Relaxed structures from a DFT study of randomly placed interstitial O atoms in RuAl (Pm-3m); 2.8 per 100 lattice sites

They can include metastable forms, forms that only their symmetry keeps from distorting, and reference structures, such as a clean host or a free molecule. Many lattices were held, and may come from another functional. Learned potentials proposed many of the starting structures, and made any amorphous part.

A periodic cell (106 Al, 6 O and 106 Ru atoms), relaxed in PBEsol with the lattice free:
218
Lattice="0.0011 -12.017 5.9668 2.9955 -6.0088 -11.9334 14.9692 3.0022 2.9822" pbc="T T T"
O 4.46 -6.034 -10.483
Al 4.539 -7.839 -10.445
Ru 2.936 -6.056 -8.95
Ru 2.964 -9.016 -8.912
Ru 6.038 -9.031 -8.901
Ru 6.031 -6.054 -8.935
Ru 8.982 -6.051 -8.921
Ru 11.99 -6.027 -8.927
Al 4.495 -13.51 -7.464
Al 10.485 -10.517 -7.455
Al 10.5 -7.525 -7.452
Al 13.436 -7.529 -7.45
Al 16.394 -4.552 -7.483
Al 13.473 -4.503 -7.464
Al 4.524 -10.518 -7.432
Al 7.528 -10.523 -7.434
Al 4.498 -7.598 -7.418
Al 7.505 -7.536 -7.426
Al 4.48 -4.839 -7.431
Al 7.482 -4.537 -7.437
Al 10.512 -4.503 -7.448
Ru 2.949 -14.987 -5.976
Ru 5.988 -14.975 -5.995
Ru 2.976 -12.014 -6.002
Ru 6.007 -12.013 -5.974
Ru 9.008 -12.045 -5.963
Ru 11.979 -12.013 -5.967
Ru 2.979 -9.03 -5.956
Ru 9.011 -9.028 -5.958
Ru 11.97 -9.026 -5.953
Ru 2.959 -6.044 -5.96
Ru 6.022 -6.036 -5.953
Ru 9.006 -6.022 -5.987
Ru 11.978 -6.012 -5.962
Ru 14.929 -6.006 -5.951
Ru 8.967 -2.998 -5.991
Ru 11.981 -3.01 -5.965
Ru 14.975 -3.021 -5.974
Ru 6.016 -9.031 -5.923
Ru 14.929 -9.042 -5.944
Ru 17.948 -9.041 -5.939
Ru 2.915 -3.003 -5.929
Ru 6.015 -3 -5.928
Al 7.198 -16.485 -4.494
O 9.003 -16.533 -4.478
Al 4.439 -16.23 -4.512
Al 7.479 -13.503 -4.484
Al 10.524 -13.51 -4.465
Al 13.464 -13.497 -4.457
Al 4.476 -13.449 -4.498
Al 4.486 -10.547 -4.498
Al 7.527 -10.531 -4.484
Al 10.478 -10.522 -4.462
Al 13.449 -10.527 -4.459
Al 16.428 -10.51 -4.472
Al 4.495 -7.492 -4.493
Al 7.529 -7.514 -4.48
Al 10.478 -7.518 -4.471
Al 13.452 -7.519 -4.467
Al 16.408 -7.522 -4.455
Al 1.475 -4.559 -4.47
Al 4.489 -4.548 -4.473
Al 7.525 -4.51 -4.494
Al 10.466 -4.516 -4.499
Al 13.457 -4.51 -4.475
Al 16.444 -4.543 -4.468
Al 16.438 -1.556 -4.476
Al 10.472 -1.525 -4.495
Al 13.478 -1.543 -4.488
Ru 2.935 -15.011 -2.977
Ru 6.003 -14.997 -2.968
Ru 8.977 -14.989 -2.953
Ru 11.998 -14.995 -2.958
Ru 14.979 -14.998 -2.981
Ru 2.958 -12.009 -3.013
Ru 6.017 -12.005 -3.006
Ru 9.002 -12.041 -2.982
Ru 11.977 -12.009 -2.961
Ru 14.95 -12.005 -2.976
Ru 2.967 -9.011 -3.02
Ru 6.036 -9.011 -3.015
Ru 8.973 -9.02 -2.978
Ru 11.965 -9.017 -2.977
Ru 14.939 -9.018 -2.978
Ru 2.983 -6.011 -3.014
Ru 6.041 -5.988 -3.027
Ru 8.999 -6.006 -2.992
Ru 11.964 -6.017 -2.987
Ru 14.943 -6.019 -2.983
Ru 2.979 -3.011 -3.035
Ru 6.003 -3.006 -3.031
Ru 8.993 -3.013 -2.997
Ru 11.95 -3.036 -3.012
Ru 14.968 -3.045 -2.994
Al 7.505 -13.471 -1.475
Al 10.499 -13.513 -1.472
Al 13.483 -13.506 -1.467
Al 16.434 -13.488 -1.495
Al 4.483 -13.254 -1.482
Al 4.493 -10.756 -1.488
Al 1.486 -10.522 -1.493
Al 7.515 -10.548 -1.49
Al 10.479 -10.513 -1.484
Al 13.464 -10.517 -1.473
Al 16.437 -10.505 -1.5
O 4.506 -8.961 -1.487
Al 1.511 -7.495 -1.49
Al 7.511 -7.473 -1.497
Al 10.471 -7.517 -1.493
Al 13.461 -7.509 -1.489
Al 16.445 -7.52 -1.514
Al 4.538 -7.168 -1.518
Al 13.467 -4.554 -1.482
Al 1.543 -4.524 -1.513
Al 4.522 -4.469 -1.525
Al 7.496 -4.493 -1.507
Al 10.473 -4.523 -1.5
Al 16.443 -4.523 -1.492
Al 13.462 -1.828 -1.49
Al 10.479 -1.557 -1.508
Al 1.511 -1.535 -1.526
Al 4.507 -1.522 -1.534
Al 7.51 -1.509 -1.511
O 13.47 -0.001 -1.507
O 4.458 -15.055 -1.422
Ru 3.013 -0.022 -0.055
Ru 2.969 -12.001 0.041
Ru 6.02 -12.013 0.041
Ru 8.999 -12.008 0.011
Ru 11.982 -12.013 0.028
Ru 14.978 -12.008 0.035
Ru 2.978 -9.006 0.035
Ru 6.04 -9.005 0.037
Ru 8.961 -9.01 -0.001
Ru 11.965 -9.002 -0.004
Ru 14.956 -8.999 -0.01
Ru 3.017 -6.015 -0.002
Ru 6.033 -5.978 0.014
Ru 8.98 -6.003 -0.006
Ru 11.97 -6.021 -0.006
Ru 14.989 -6.022 -0.004
Ru 3.031 -3.019 -0.047
Ru 6.018 -2.983 -0.021
Ru 8.988 -3.02 -0.008
Ru 11.939 -3.048 0.011
Ru 14.975 -3.034 0.04
Ru 5.991 -0.031 -0.039
Ru 9.03 -0.021 -0.031
Ru 11.937 -0.006 0.005
Ru 14.966 -0.009 0.047
Al 1.477 -13.461 1.522
Al 4.489 -13.472 1.523
Al 7.519 -13.506 1.508
Al 1.477 -10.496 1.518
Al 4.505 -10.539 1.523
Al 7.512 -10.52 1.516
Al 10.476 -10.492 1.479
Al 13.472 -10.475 1.481
Al 16.437 -10.45 1.497
Al 1.53 -7.503 1.506
Al 4.523 -7.476 1.508
Al 7.498 -7.495 1.503
Al 10.463 -7.498 1.474
Al 13.476 -7.49 1.489
Al 1.81 -4.545 1.513
Al 4.554 -4.501 1.492
Al 7.499 -4.489 1.501
Al 10.455 -4.538 1.489
Al 13.46 -4.537 1.484
Al 4.503 -1.567 1.474
Al 13.411 -1.563 1.481
Al 7.533 -1.51 1.483
Al 10.461 -1.526 1.489
Al 7.815 1.5 1.481
Al 10.502 1.534 1.489
Al 13.432 1.536 1.484
Ru 11.949 -12.019 2.95
Ru 11.942 0 2.933
Ru 14.949 -0.003 2.901
Ru 2.986 -11.998 3.015
Ru 6.015 -12.015 3.008
Ru 9.03 -12.02 2.98
Ru 15.014 -12.016 2.969
Ru 3.008 -8.998 2.961
Ru 6.009 -9.013 2.985
Ru 8.993 -9 2.976
Ru 11.957 -8.982 2.953
Ru 14.973 -8.972 2.974
Ru 3.036 -6.025 3.02
Ru 6.01 -5.995 2.991
Ru 8.978 -6.007 2.984
Ru 11.967 -6.011 2.974
Ru 14.995 -5.977 2.987
Ru 6.009 -2.987 2.995
Ru 8.985 -3.016 2.988
Ru 11.937 -3.047 2.964
Ru 14.961 -3.043 2.958
Al 4.476 -10.493 4.452
Al 7.537 -10.518 4.458
Al 10.48 -10.467 4.464
Al 1.492 -10.442 4.462
Al 13.472 -10.19 4.482
Al 4.518 -7.509 4.466
Al 7.503 -7.502 4.46
Al 10.483 -7.488 4.46
Al 13.478 -7.456 4.475
Al 10.463 -4.518 4.476
Al 13.426 -4.523 4.469
Al 13.137 -1.515 4.468
O 14.956 -1.53 4.465
Ru 6.009 -8.984 5.93
Ru 9.004 -8.977 5.943
Ru 11.95 -8.969 5.975
Ru 14.975 -8.973 6.017
Ru 11.954 -6.003 5.969
Ru 14.954 -5.959 5.974
Al 13.457 -7.475 7.456
Ru 14.928 -9.026 8.909

A periodic cell (106 Al, 6 O and 106 Ru atoms), relaxed in PBEsol with the lattice free:
218
Lattice="-2.9817 6.0179 -11.9712 2.984 -12.038 -5.9874 -14.9078 -3.0068 0.0008" pbc="T T T"
Ru -14.9 -9.004 -17.927
Al -13.407 -7.512 -16.45
Al -1.482 -4.527 -16.464
Al -10.446 -7.512 -16.41
Al -4.469 -7.494 -16.407
Al -7.478 -4.521 -16.43
Al -4.462 -4.519 -16.438
Al -7.487 -7.497 -16.145
Ru -11.924 -9.025 -14.952
Ru -14.898 -6.024 -14.963
Ru -8.954 -3.015 -14.953
Ru -6.001 -3.034 -14.98
Ru -2.964 -3.031 -14.984
Ru -8.976 -9.039 -14.934
Ru -11.924 -6.019 -14.945
Ru -8.979 -5.992 -14.924
Ru -5.96 -5.991 -14.944
Ru -2.964 -6.012 -14.934
Ru 0.01 -6.012 -14.94
Ru -14.929 -3.042 -14.926
Ru -11.904 -3.03 -14.939
Al -13.401 -10.54 -13.479
Al -10.444 -10.541 -13.455
Al -13.407 -7.509 -13.468
Al -4.479 -7.498 -13.471
Al -1.472 -7.548 -13.477
Al -13.403 -4.51 -13.457
Al -4.472 -4.53 -13.463
Al -1.475 -4.483 -13.47
Al -4.494 -1.819 -13.482
Al -1.485 -1.552 -13.457
Al -7.481 -1.537 -13.459
Al -7.455 1.537 -13.487
Al -4.484 1.825 -13.451
Al -10.447 -7.524 -13.446
Al -7.463 -7.508 -13.422
Al -10.442 -4.514 -13.435
Al -7.463 -4.526 -13.447
Al -13.389 -1.575 -13.419
Al -16.416 -1.538 -13.418
Al -10.423 -1.499 -13.446
O -4.51 0.003 -13.436
Ru -11.95 -9.028 -11.969
Ru -8.964 -9.019 -11.963
Ru -2.971 -9.024 -11.973
Ru 0.034 -9.044 -12
Ru -14.874 -6 -11.973
Ru -11.925 -6.018 -11.961
Ru -8.952 -6.023 -11.953
Ru -5.944 -6.02 -11.956
Ru -2.998 -6.023 -11.995
Ru 0.044 -6.021 -11.995
Ru -11.92 -3.014 -11.952
Ru -8.951 -3.021 -11.967
Ru -5.992 -3.036 -11.954
Ru -2.976 -3.013 -11.966
Ru -14.902 0.015 -11.996
Ru -11.922 0.029 -11.987
Ru -11.947 3.002 -11.954
Ru -8.918 3.003 -11.975
Ru -2.961 3.047 -11.959
Ru -6.01 3.052 -11.958
Ru -5.989 -9.006 -11.95
Ru -14.927 -3.02 -11.95
Ru -8.91 0.029 -11.949
Ru -5.998 0 -11.908
Ru -2.971 -0.007 -11.935
Ru -14.875 3.038 -11.942
Al -13.398 -10.584 -10.48
Al -10.441 -10.544 -10.488
Al -7.47 -10.518 -10.488
Al -4.479 -10.494 -10.477
Al -1.462 -7.836 -10.457
Al -4.479 -7.556 -10.472
Al -13.398 -7.486 -10.464
Al -10.449 -7.528 -10.468
Al -7.464 -7.506 -10.46
O -1.493 -6.018 -10.476
Al -13.412 -4.504 -10.468
Al -10.447 -4.533 -10.475
Al -7.461 -4.548 -10.464
Al -4.466 -4.502 -10.477
Al -7.466 -1.553 -10.484
Al -4.47 -1.562 -10.468
Al -16.395 -1.484 -10.473
Al -13.416 -1.483 -10.49
Al -10.44 -1.492 -10.505
Al -16.379 1.534 -10.466
Al -13.42 1.499 -10.455
Al -10.446 1.508 -10.455
Al -7.458 1.561 -10.464
Al -4.465 1.574 -10.48
Al -4.466 4.545 -10.48
Al -1.461 -4.202 -10.448
Al -1.484 -1.483 -10.449
Ru -11.922 -12.049 -8.974
Ru -8.948 -12.031 -8.984
Ru -5.975 -12.015 -9.03
Ru -11.949 -9.058 -8.998
Ru 0.031 -9.065 -8.954
Ru -8.943 -9.045 -8.999
Ru -5.972 -9.021 -8.98
Ru -2.999 -9.045 -8.963
Ru -8.948 -6.031 -8.966
Ru -5.927 -6.031 -8.971
Ru 0.023 -6.048 -8.959
Ru -14.912 -2.975 -8.995
Ru -11.926 -2.983 -9.011
Ru -8.958 -3.02 -9.023
Ru -5.941 -3.047 -8.998
Ru -14.902 0.008 -8.988
Ru -11.907 0.005 -8.987
Ru -8.976 0.002 -9.008
Ru -5.933 0.001 -9.043
Ru -3.019 0.007 -9.009
Ru -8.962 3.021 -8.977
Ru -5.942 3.037 -8.992
Ru -2.968 3.031 -8.996
Ru -14.877 -5.993 -8.929
Ru -11.925 -6.015 -8.938
Ru -3.007 -6.033 -8.934
Ru -2.993 -3.006 -8.948
Al -10.432 -13.52 -7.457
Al -10.42 -10.557 -7.5
Al -7.45 -10.541 -7.512
Al -4.486 -10.539 -7.522
Al -1.486 -10.542 -7.503
Al 1.497 -10.546 -7.45
Al -13.438 -7.6 -7.511
Al -10.407 -7.614 -7.532
Al -1.503 -7.585 -7.463
Al 1.488 -7.562 -7.481
Al -7.449 -7.54 -7.491
Al -4.481 -7.547 -7.456
Al -7.449 -4.549 -7.498
Al -4.466 -4.524 -7.459
Al -1.489 -4.505 -7.468
Al -13.435 -4.408 -7.522
Al -10.409 -4.442 -7.533
Al -7.436 -1.825 -7.5
Al -13.418 -1.476 -7.505
Al -10.435 -1.522 -7.503
Al -4.465 -1.533 -7.479
Al -1.498 -1.468 -7.499
O -7.44 -0.008 -7.504
Al -10.455 1.544 -7.477
Al -4.453 1.542 -7.501
Al -1.502 1.503 -7.518
Al -7.461 1.811 -7.482
Ru -11.919 -6.019 -6.238
O -4.463 -13.529 -5.994
Ru -11.913 -12.038 -5.986
Ru -8.91 -12.038 -5.985
Ru -5.992 -12.008 -5.99
Ru -2.951 -12.003 -5.992
Ru -0.034 -12.032 -5.977
Ru -11.916 -9.074 -6.031
Ru -8.922 -9.059 -6.005
Ru -5.971 -9.062 -5.987
Ru -2.995 -9.084 -5.984
Ru -0.001 -9.056 -5.986
Ru -0.021 -6.054 -6.005
Ru -8.951 -6.032 -6.037
Ru -5.995 -6.037 -5.987
Ru -2.989 -6.043 -5.989
Ru -14.931 -2.967 -6.011
Ru -11.928 -2.971 -6.032
Ru -8.946 -3.018 -5.989
Ru -5.93 -3.04 -5.972
Ru -2.945 -3.001 -5.991
Ru 0.014 -2.992 -6.038
Ru -14.906 -0.005 -5.998
Ru -11.907 0.009 -5.998
Ru -8.971 0.007 -5.973
Ru -5.934 0.005 -5.98
Ru -2.997 0.006 -6.006
Al -10.423 -10.576 -4.485
Al -7.461 -10.535 -4.473
Al -13.407 -7.814 -4.514
Al -10.434 -7.841 -4.484
Al -7.452 -7.551 -4.489
Al -1.507 -7.578 -4.513
Al 1.492 -7.569 -4.501
Al -4.488 -7.543 -4.508
O -13.284 -6.006 -4.521
O -10.558 -6.039 -4.51
Al -7.453 -4.517 -4.488
Al -4.451 -4.537 -4.509
Al -1.486 -4.509 -4.511
Al -13.424 -4.196 -4.496
Al -10.469 -4.235 -4.486
Al -13.414 -1.456 -4.499
Al -10.445 -1.48 -4.491
Al -7.444 -1.537 -4.527
Al -4.457 -1.503 -4.509
Al -1.482 -1.462 -4.504
Al -4.446 1.493 -4.503
Al -1.491 1.504 -4.499
Ru -5.94 0.027 -3.051
Ru -5.956 -6.031 -2.995
Ru -3.015 -6.032 -3.022
Ru -0.005 -6.043 -3.009
Ru -14.923 -2.967 -2.974
Ru -11.934 -2.97 -2.953
Ru -8.939 -3.015 -2.996
Ru -5.931 -3.03 -3.026
Ru -2.968 -2.982 -3.027
Ru 0.029 -2.98 -2.967
Ru -2.968 0.007 -3
Ru -8.942 -6.03 -2.947
Ru -11.927 -6.016 -2.756
Al -7.43 -1.482 -1.824
Al -4.465 -1.487 -1.551
Al -7.435 -4.521 -1.521
Al -10.412 -4.445 -1.467
Al -10.43 -1.481 -1.529
Al -1.49 -1.45 -1.48
Al -13.435 -4.419 -1.445

A periodic cell (106 Al, 6 O and 106 Ru atoms), relaxed in PBEsol with the lattice free:
218
Lattice="0.0018 -5.9841 11.9885 -8.967 8.9854 5.9977 -11.957 -8.9838 -3.0027" pbc="T T T"
Al -10.468 -7.454 -1.516
Al -13.448 -7.46 -1.437
Ru -11.9 -8.947 0.026
Ru -14.958 -5.961 0.036
Ru -11.927 -5.958 0.04
Ru -8.98 -5.958 0.01
Ru -8.981 -3.023 -0.032
Ru -5.952 -3.013 0.001
Al -13.453 -7.506 1.489
Al -16.478 -4.483 1.499
Al -13.454 -4.468 1.518
Al -10.437 -4.473 1.519
Al -7.473 -4.473 1.531
Al -4.493 -4.447 1.527
Al -10.423 -1.491 1.506
Al -7.478 -1.498 1.469
Al -4.504 -1.486 1.531
Al -4.486 1.511 1.527
Al -10.45 -7.476 1.551
Al -13.438 -1.497 1.795
Al -1.484 -1.432 1.822
Ru -11.947 -9.001 2.984
Ru -15.003 -5.984 2.972
Ru -11.939 -5.977 2.982
Ru -5.934 -5.964 3.016
Ru -17.973 -2.98 2.982
Ru -14.998 -2.993 2.981
Ru -11.912 -2.986 2.998
Ru -8.951 -2.977 3
Ru -5.991 -2.977 3.004
Ru -3.021 -2.973 3.034
Ru -17.994 0.002 2.975
Ru -14.961 0.013 2.985
Ru -11.918 0.017 3.005
Ru -8.951 0 2.994
Ru -5.997 0.008 2.996
Ru -3.02 0.033 3.03
Ru -8.956 2.989 3.009
Ru -5.988 2.986 2.99
Ru -8.976 -9.003 3.056
Ru -8.994 -5.963 3.051
Al -16.471 1.521 4.189
Al -10.456 4.51 4.446
Al -13.468 -10.53 4.477
Al -10.481 -10.505 4.494
Al -13.478 -7.802 4.49
Al -10.493 -7.518 4.495
Al -7.428 -7.476 4.53
O -13.482 -5.983 4.484
Al -7.458 -4.483 4.495
Al -4.482 -4.465 4.51
Al -16.485 -4.448 4.5
Al -10.455 -4.44 4.514
Al -13.47 -4.162 4.507
Al -19.424 -1.485 4.518
Al -16.461 -1.488 4.454
Al -13.457 -1.459 4.509
Al -10.445 -1.487 4.508
Al -7.468 -1.502 4.496
Al -4.514 -1.488 4.501
Al -1.492 -1.486 4.537
Al -13.438 1.492 4.458
Al -10.446 1.478 4.505
Al -7.467 1.495 4.498
Al -4.515 1.502 4.502
Al -13.442 4.499 4.47
Al -7.453 4.498 4.467
Ru -11.966 -11.993 5.974
Ru -14.989 -9.025 6.002
Ru -11.971 -9.036 5.986
Ru -8.964 -9.017 5.972
Ru -15.002 -5.973 6.009
Ru -11.959 -5.961 6.001
Ru -8.983 -5.957 5.973
Ru -5.955 -5.961 5.979
Ru -11.939 -2.961 6.015
Ru -8.95 -3.007 5.997
Ru -5.979 -2.986 5.996
Ru -2.999 -2.989 5.992
Ru -17.936 -2.947 6.003
Ru -14.982 -2.935 6.014
Ru -17.953 -0.008 6.011
Ru -14.932 -0.017 6.005
Ru -11.984 -0.001 5.986
Ru -8.939 -0.017 5.979
Ru -5.989 -0.01 5.998
Ru -3.027 -0.016 5.977
O -16.43 1.512 6.012
Ru -14.885 3.018 5.998
Ru -12.016 3.022 5.977
Ru -8.921 3.019 5.969
Ru -5.989 2.995 5.994
Ru -11.992 5.988 5.978
Ru -8.921 5.983 5.97
O -10.458 7.524 5.994
Al -13.468 -10.511 7.489
Al -10.501 -10.51 7.477
Al -16.464 -7.5 7.48
Al -13.509 -7.529 7.454
Al -10.778 -7.51 7.488
O -8.964 -7.484 7.498
Al -7.149 -7.484 7.484
Al -4.436 -7.479 7.468
Al -16.468 -4.46 7.477
Al -10.473 -4.457 7.491
Al -7.438 -4.48 7.488
Al -4.482 -4.48 7.475
Al -1.495 -4.493 7.467
Al -13.466 -4.434 7.49
Al -19.408 -1.49 7.524
Al -13.446 -1.494 7.51
Al -10.438 -1.525 7.504
Al -7.473 -1.512 7.496
Al -4.496 -1.509 7.488
Al -10.451 1.177 7.502
Al -13.442 1.461 7.54
Al -7.46 1.466 7.495
Al -4.513 1.465 7.497
O -10.462 2.989 7.485
Al -7.444 4.528 7.514
Al -10.457 4.8 7.548
Al -16.453 -1.484 7.551
Al -16.44 1.508 7.834
Ru -14.981 -5.958 8.932
Ru -11.928 -14.928 8.974
Ru -11.971 -12.013 8.98
Ru -8.983 -11.922 8.963
Ru -14.982 -9.027 8.967
Ru -11.967 -9.037 8.994
Ru -8.96 -9.01 9.009
Ru -5.947 -8.996 8.992
Ru -17.935 -5.987 8.978
Ru -8.954 -5.956 9.021
Ru -5.958 -5.962 9.004
Ru -3.005 -5.96 8.957
Ru -11.96 -5.945 8.966
Ru -20.913 -2.999 8.988
Ru -17.933 -2.996 9.001
Ru -14.951 -2.986 8.992
Ru -11.951 -2.984 8.994
Ru -8.95 -3.022 9.003
Ru -5.976 -2.996 8.992
Ru -2.999 -3 8.981
Ru -14.917 -0.025 9.029
Ru -11.96 -0.028 9.03
Ru -8.935 -0.031 9.022
Ru -5.984 -0.021 8.996
Ru -11.97 3 9.032
Ru -8.928 2.995 9.023
Ru -5.984 2.997 8.995
Ru -8.928 6.004 9.036
Al -13.478 -7.479 10.155
Al -16.45 -7.481 10.436
Al -1.498 -4.483 10.442
Al -13.464 -10.52 10.47
Al -10.48 -10.496 10.474
Al -7.447 -10.465 10.47
Al -10.482 -7.486 10.465
Al -7.428 -7.487 10.515
Al -4.493 -7.471 10.453
Al -19.414 -4.484 10.473
Al -16.447 -4.479 10.471
Al -13.461 -4.475 10.453
Al -10.462 -4.476 10.482
Al -7.452 -4.494 10.51
Al -4.484 -4.475 10.484
Al -16.421 -1.515 10.502
Al -13.432 -1.537 10.511
Al -10.448 -1.521 10.501
Al -7.462 -1.52 10.501
Al -4.502 -1.533 10.497
Al -13.439 1.49 10.505
Al -10.449 1.461 10.505
Al -7.46 1.487 10.494
Al -10.456 4.531 10.512
Al -7.446 4.5 10.5
Ru -14.984 -9.004 11.976
Ru -11.934 -9.001 11.985
O -13.46 -7.478 11.968
Ru -17.912 -5.978 11.957
Ru -14.977 -5.956 11.971
Ru -11.93 -5.95 11.981
Ru -8.981 -5.987 11.958
Ru -5.947 -5.981 11.996
Ru -3.015 -5.943 11.992
Ru -17.936 -2.967 11.979
Ru -14.935 -3.025 11.985
Ru -11.942 -3.028 11.996
Ru -8.952 -2.995 11.996
Ru -5.981 -3.001 11.998
Ru -2.993 -3.032 11.995
Ru -14.91 -0.026 11.972
Ru -11.94 -0.019 11.985
Ru -8.953 -0.014 11.988
Ru -5.98 -0.008 11.982
Ru -11.948 3.003 11.957
Ru -8.953 2.998 11.959
Al -10.451 1.508 13.436
Al -16.474 -7.467 13.5
Al -19.415 -4.475 13.451
Al -16.46 -4.475 13.457
Al -13.438 -4.478 13.518
Al -10.435 -4.484 13.494
Al -7.479 -4.502 13.475
Al -16.393 -1.506 13.471
Al -13.432 -1.514 13.462
Al -10.454 -1.513 13.477
Al -7.458 -1.508 13.48
Al -4.487 -1.519 13.476
Al -7.463 1.502 13.471
Ru -8.936 -0.014 14.945
Ru -8.938 3.024 14.944
Ru -14.922 -2.971 14.969
Ru -11.938 -2.992 14.999
Ru -11.966 -0.01 14.953
Ru -5.95 -0.001 14.961
Al -10.451 1.507 16.157
Al -7.456 1.509 16.41
